Relaxed structures: I4/mmm KrF2(101) on P63/mmc MoTe2(0001)

7 cells of KrF2(101) on 10 of MoTe2(0001), with [1-3-1] along [11-20]; the film is strained by +3.2% and −1.5% in the plane and −0.9% along its normal. The learned potential PET-MAD placed the film on the substrate, for up to three pairs of terminations. DFT then relaxed up to 6 Å on each side of the interface, with the rest of the substrate held and the rest of the film rigid, and the same atoms of each slab alone.

The interface (84 F, 42 Kr, 40 Mo and 80 Te atoms), relaxed in r2SCAN+rVV10:
246
Lattice="-7.0916 0 0 -1.7729 -15.3538 0 0 0 61.44" pbc="T T F"
Te -7.097 -14.33 6.95
Te -3.551 -14.33 6.95
Te -5.324 -11.259 6.95
Te -1.778 -11.259 6.95
Te -7.097 -8.189 6.95
Te -3.551 -8.189 6.95
Te -5.324 -5.118 6.95
Te -1.778 -5.118 6.95
Te -7.097 -2.047 6.95
Te -3.551 -2.047 6.95
Mo -5.326 -13.306 8.74
Mo -1.78 -13.306 8.74
Mo -7.099 -10.235 8.74
Mo -3.553 -10.235 8.74
Mo -5.326 -7.164 8.74
Mo -1.78 -7.164 8.74
Mo -7.099 -4.094 8.74
Mo -3.553 -4.094 8.74
Mo -5.326 -1.023 8.74
Mo -1.78 -1.023 8.74
Te -7.098 -14.33 10.534
Te -3.552 -14.33 10.534
Te -5.325 -11.26 10.534
Te -1.779 -11.26 10.534
Te -7.098 -8.189 10.534
Te -3.552 -8.189 10.534
Te -5.325 -5.118 10.534
Te -1.779 -5.118 10.534
Te -7.097 -2.047 10.534
Te -3.552 -2.047 10.534
Te -5.319 -13.307 14.012
Te -1.773 -13.307 14.012
Te -7.092 -10.236 14.012
Te -3.546 -10.236 14.012
Te -5.319 -7.165 14.012
Te -1.773 -7.165 14.012
Te -7.092 -4.094 14.012
Te -3.546 -4.094 14.012
Te -5.319 -1.024 14.012
Te -1.773 -1.024 14.012
Mo -7.092 -14.33 15.807
Mo -3.546 -14.33 15.807
Mo -5.319 -11.259 15.807
Mo -1.773 -11.259 15.807
Mo -7.092 -8.189 15.807
Mo -3.546 -8.189 15.807
Mo -5.319 -5.118 15.807
Mo -1.773 -5.118 15.807
Mo -7.092 -2.047 15.807
Mo -3.546 -2.047 15.807
Te -5.319 -13.307 17.602
Te -1.773 -13.307 17.602
Te -7.092 -10.236 17.602
Te -3.546 -10.236 17.602
Te -5.319 -7.165 17.602
Te -1.773 -7.165 17.602
Te -7.092 -4.094 17.602
Te -3.546 -4.094 17.602
Te -5.319 -1.024 17.602
Te -1.773 -1.024 17.602
Te -7.092 -14.33 21.131
Te -3.546 -14.33 21.131
Te -5.319 -11.259 21.131
Te -1.773 -11.259 21.131
Te -7.092 -8.189 21.131
Te -3.546 -8.189 21.131
Te -5.319 -5.118 21.131
Te -1.773 -5.118 21.131
Te -7.092 -2.047 21.131
Te -3.546 -2.047 21.131
Mo -5.319 -13.307 22.927
Mo -1.773 -13.307 22.927
Mo -7.092 -10.236 22.927
Mo -3.546 -10.236 22.927
Mo -5.319 -7.165 22.927
Mo -1.773 -7.165 22.927
Mo -7.092 -4.094 22.927
Mo -3.546 -4.094 22.927
Mo -5.319 -1.024 22.927
Mo -1.773 -1.024 22.927
Te -7.092 -14.33 24.722
Te -3.546 -14.33 24.722
Te -5.319 -11.259 24.722
Te -1.773 -11.259 24.722
Te -7.092 -8.189 24.722
Te -3.546 -8.189 24.722
Te -5.319 -5.118 24.722
Te -1.773 -5.118 24.722
Te -7.092 -2.047 24.722
Te -3.546 -2.047 24.722
Te -1.812 -13.309 28.244
Te -7.148 -10.211 28.279
Te -3.525 -10.189 28.311
Te -7.154 -4.119 28.325
Te -3.608 -4.096 28.35
Te -5.375 -1.065 28.274
Te -1.774 -1.057 28.282
Te -5.348 -13.301 28.436
Te -5.35 -7.194 28.354
Te -1.81 -7.135 28.354
Mo -7.287 -14.42 30.096
Mo -3.426 -14.42 30.113
Mo -1.786 -11.316 30.117
Mo -5.343 -11.056 30.099
Mo -7.159 -8.23 30.119
Mo -5.407 -5.13 30.126
Mo -7.122 -2.08 30.119
Mo -3.576 -1.987 30.09
Mo -3.544 -8.178 30.165
Mo -1.832 -5.096 30.16
Te -5.376 -13.267 31.485
Te -5.396 -7.188 31.912
Te -3.648 -4.039 31.899
Te -5.347 -1.062 31.928
Te -1.784 -1.068 31.95
Te -1.803 -13.33 31.986
Te -7.148 -10.231 31.956
Te -3.52 -10.236 31.951
Te -1.879 -7.087 31.962
Te -7.13 -4.091 31.958
F -5.572 -13.052 33.389
F -3.023 -6.375 33.511
F -2.312 -2.87 34.306
F -5.252 -9.341 34.36
F -1.885 -11.683 34.501
F -6.055 -5.234 34.482
F -6.638 -0.553 34.612
Kr -1.287 -8.482 35.028
Kr -4.422 -14.983 35.372
Kr -4.601 -10.695 35.625
Kr -1.706 -4.192 35.606
Kr -5.762 -1.939 35.645
Kr -8.108 -12.946 35.721
Kr -5.187 -6.497 35.699
F -7.346 -10.302 36.518
F -4.845 -3.343 36.518
F -3.887 -12.044 36.708
F -1.062 -5.581 36.706
F -1.315 -1.605 36.669
F -7.257 -14.245 36.764
F -4.312 -7.771 36.753
F -3.014 -9.698 38.043
F -6.904 -7.577 38.021
F -3.572 -5.343 38.043
F -7.345 -3.136 38.04
F -4.106 -0.978 38.031
F -2.633 -14.14 38.069
F -6.363 -11.916 38.055
Kr -5.496 -13.267 39.086
Kr -2.162 -11.062 39.069
Kr -6.034 -8.924 39.055
Kr -2.697 -6.694 39.085
Kr -6.493 -4.484 39.086
Kr -3.209 -2.308 39.058
Kr -7.062 -0.137 39.078
F -4.628 -14.632 40.091
F -8.427 -12.439 40.091
F -5.134 -10.245 40.091
F -1.842 -8.052 40.091
F -5.641 -5.858 40.091
F -2.348 -3.665 40.091
F -6.147 -1.472 40.091
F -7.019 -14.382 41.502
F -3.726 -12.188 41.502
F -7.525 -9.995 41.502
F -4.233 -7.802 41.502
F -0.94 -5.608 41.502
F -4.739 -3.415 41.502
F -1.447 -1.221 41.502
Kr -2.876 -13.595 42.488
Kr -6.675 -11.402 42.488
Kr -3.383 -9.208 42.488
Kr -7.182 -7.015 42.488
Kr -3.889 -4.821 42.488
Kr -0.597 -2.628 42.488
Kr -4.396 -0.435 42.488
F -2.022 -15.001 43.474
F -5.821 -12.808 43.474
F -2.529 -10.614 43.474
F -6.328 -8.421 43.474
F -3.035 -6.228 43.474
F -6.834 -4.034 43.474
F -3.542 -1.841 43.474
F -4.413 -14.751 44.884
F -8.212 -12.558 44.884
F -4.92 -10.364 44.884
F -1.627 -8.171 44.884
F -5.426 -5.977 44.884
F -2.134 -3.784 44.884
F -5.933 -1.591 44.884
Kr -7.362 -13.964 45.871
Kr -4.07 -11.771 45.871
Kr -7.869 -9.577 45.871
Kr -4.576 -7.384 45.871
Kr -1.284 -5.191 45.871
Kr -5.083 -2.997 45.871
Kr -1.79 -0.804 45.871
F -3.216 -13.177 46.856
F -7.015 -10.984 46.856
F -3.722 -8.79 46.856
F -7.521 -6.597 46.856
F -4.229 -4.404 46.856
F -0.936 -2.21 46.856
F -4.735 -0.017 46.856
F -1.808 -15.12 48.267
F -5.607 -12.927 48.267
F -2.314 -10.734 48.267
F -6.113 -8.54 48.267
F -2.821 -6.347 48.267
F -6.62 -4.153 48.267
F -3.327 -1.96 48.267
Kr -4.802 -14.233 49.391
Kr -1.51 -12.04 49.391
Kr -5.309 -9.846 49.391
Kr -2.016 -7.653 49.391
Kr -5.815 -5.46 49.391
Kr -2.523 -3.266 49.391
Kr -6.322 -1.073 49.391
F -7.792 -13.353 50.512
F -4.5 -11.16 50.512
F -1.207 -8.967 50.512
F -5.006 -6.773 50.512
F -1.714 -4.58 50.512
F -5.513 -2.386 50.512
F -2.22 -0.193 50.512
F -6.552 -15.19 52.066
F -3.259 -12.996 52.066
F -7.058 -10.803 52.066
F -3.766 -8.61 52.066
F -7.565 -6.416 52.066
F -4.272 -4.223 52.066
F -0.98 -2.029 52.066
Kr -2.424 -14.31 53.168
Kr -6.223 -12.116 53.168
Kr -2.931 -9.923 53.168
Kr -6.73 -7.73 53.168
Kr -3.437 -5.536 53.168
Kr -7.236 -3.343 53.168
Kr -3.944 -1.149 53.168
F -5.393 -13.424 54.271
F -2.1 -11.231 54.271
F -5.9 -9.037 54.271
F -2.607 -6.844 54.271
F -6.406 -4.651 54.271
F -3.114 -2.457 54.271
F -6.913 -0.264 54.271

The strained slab of I4/mmm KrF2(101) alone (84 F and 42 Kr atoms), relaxed in r2SCAN+rVV10:
126
Lattice="-7.0916 0 0 -1.7729 -15.3538 0 0 0 33.6" pbc="T T F"
F -6.078 -5.179 7.048
F -5.066 -13.946 7.062
F -1.76 -11.758 7.069
F -5.582 -9.572 7.061
F -2.282 -7.366 7.068
F -2.784 -2.988 7.059
F -6.586 -0.782 7.069
Kr -4.19 -15.268 8.105
Kr -7.989 -13.081 8.117
Kr -4.715 -10.896 8.105
Kr -1.413 -8.691 8.109
Kr -5.212 -6.505 8.089
Kr -1.917 -4.311 8.105
Kr -5.724 -2.112 8.11
F -7.106 -14.421 9.149
F -7.623 -10.024 9.149
F -4.334 -7.841 9.13
F -1.037 -5.646 9.145
F -4.849 -3.455 9.144
F -1.54 -1.25 9.144
F -3.837 -12.227 9.151
F -2.621 -14.111 10.595
F -6.421 -11.917 10.601
F -3.129 -9.725 10.597
F -6.927 -7.527 10.597
F -3.643 -5.341 10.6
F -7.429 -3.145 10.594
F -4.151 -0.95 10.605
Kr -5.567 -13.248 11.654
Kr -2.279 -11.054 11.657
Kr -6.076 -8.857 11.657
Kr -2.787 -6.668 11.66
Kr -6.578 -4.472 11.658
Kr -3.299 -2.282 11.661
Kr -7.088 -0.086 11.657
F -4.723 -14.581 12.715
F -1.43 -12.388 12.715
F -5.229 -10.194 12.715
F -1.936 -8.001 12.715
F -5.736 -5.807 12.715
F -2.443 -3.614 12.715
F -6.242 -1.421 12.715
F -7.114 -14.331 14.126
F -3.821 -12.137 14.126
F -7.62 -9.944 14.126
F -4.328 -7.751 14.126
F -1.035 -5.557 14.126
F -4.834 -3.364 14.126
F -1.542 -1.171 14.126
Kr -2.971 -13.544 15.112
Kr -6.77 -11.351 15.112
Kr -3.478 -9.157 15.112
Kr -7.277 -6.964 15.112
Kr -3.984 -4.77 15.112
Kr -0.692 -2.577 15.112
Kr -4.491 -0.384 15.112
F -2.117 -14.95 16.097
F -5.916 -12.757 16.097
F -2.623 -10.563 16.097
F -6.423 -8.37 16.097
F -3.13 -6.177 16.097
F -6.929 -3.983 16.097
F -3.637 -1.79 16.097
F -4.508 -14.7 17.508
F -8.307 -12.507 17.508
F -5.015 -10.313 17.508
F -1.722 -8.12 17.508
F -5.521 -5.926 17.508
F -2.229 -3.733 17.508
F -6.028 -1.54 17.508
Kr -7.457 -13.913 18.494
Kr -4.165 -11.72 18.494
Kr -7.964 -9.526 18.494
Kr -4.671 -7.333 18.494
Kr -1.379 -5.14 18.494
Kr -5.178 -2.946 18.494
Kr -1.885 -0.753 18.494
F -6.603 -15.319 19.479
F -3.311 -13.126 19.479
F -7.11 -10.933 19.479
F -3.817 -8.739 19.479
F -7.616 -6.546 19.479
F -4.324 -4.353 19.479
F -1.031 -2.159 19.479
F -1.903 -15.069 20.89
F -5.702 -12.876 20.89
F -2.409 -10.683 20.89
F -6.208 -8.489 20.89
F -2.916 -6.296 20.89
F -6.715 -4.102 20.89
F -3.422 -1.909 20.89
Kr -4.897 -14.182 22.015
Kr -1.605 -11.989 22.015
Kr -5.404 -9.795 22.015
Kr -2.111 -7.602 22.015
Kr -5.91 -5.409 22.015
Kr -2.618 -3.215 22.015
Kr -6.417 -1.022 22.015
F -7.887 -13.302 23.135
F -4.595 -11.109 23.135
F -1.302 -8.916 23.135
F -5.101 -6.722 23.135
F -1.809 -4.529 23.135
F -5.608 -2.335 23.135
F -2.315 -0.142 23.135
F -6.647 -15.139 24.689
F -3.354 -12.945 24.689
F -7.153 -10.752 24.689
F -3.861 -8.559 24.689
F -7.66 -6.365 24.689
F -4.367 -4.172 24.689
F -1.075 -1.978 24.689
Kr -2.519 -14.259 25.792
Kr -6.318 -12.065 25.792
Kr -3.026 -9.872 25.792
Kr -6.825 -7.679 25.792
Kr -3.532 -5.485 25.792
Kr -7.331 -3.292 25.792
Kr -4.039 -1.098 25.792
F -5.488 -13.373 26.895
F -2.196 -11.18 26.895
F -5.995 -8.986 26.895
F -2.702 -6.793 26.895
F -6.501 -4.6 26.895
F -3.209 -2.406 26.895
F -7.008 -0.213 26.895
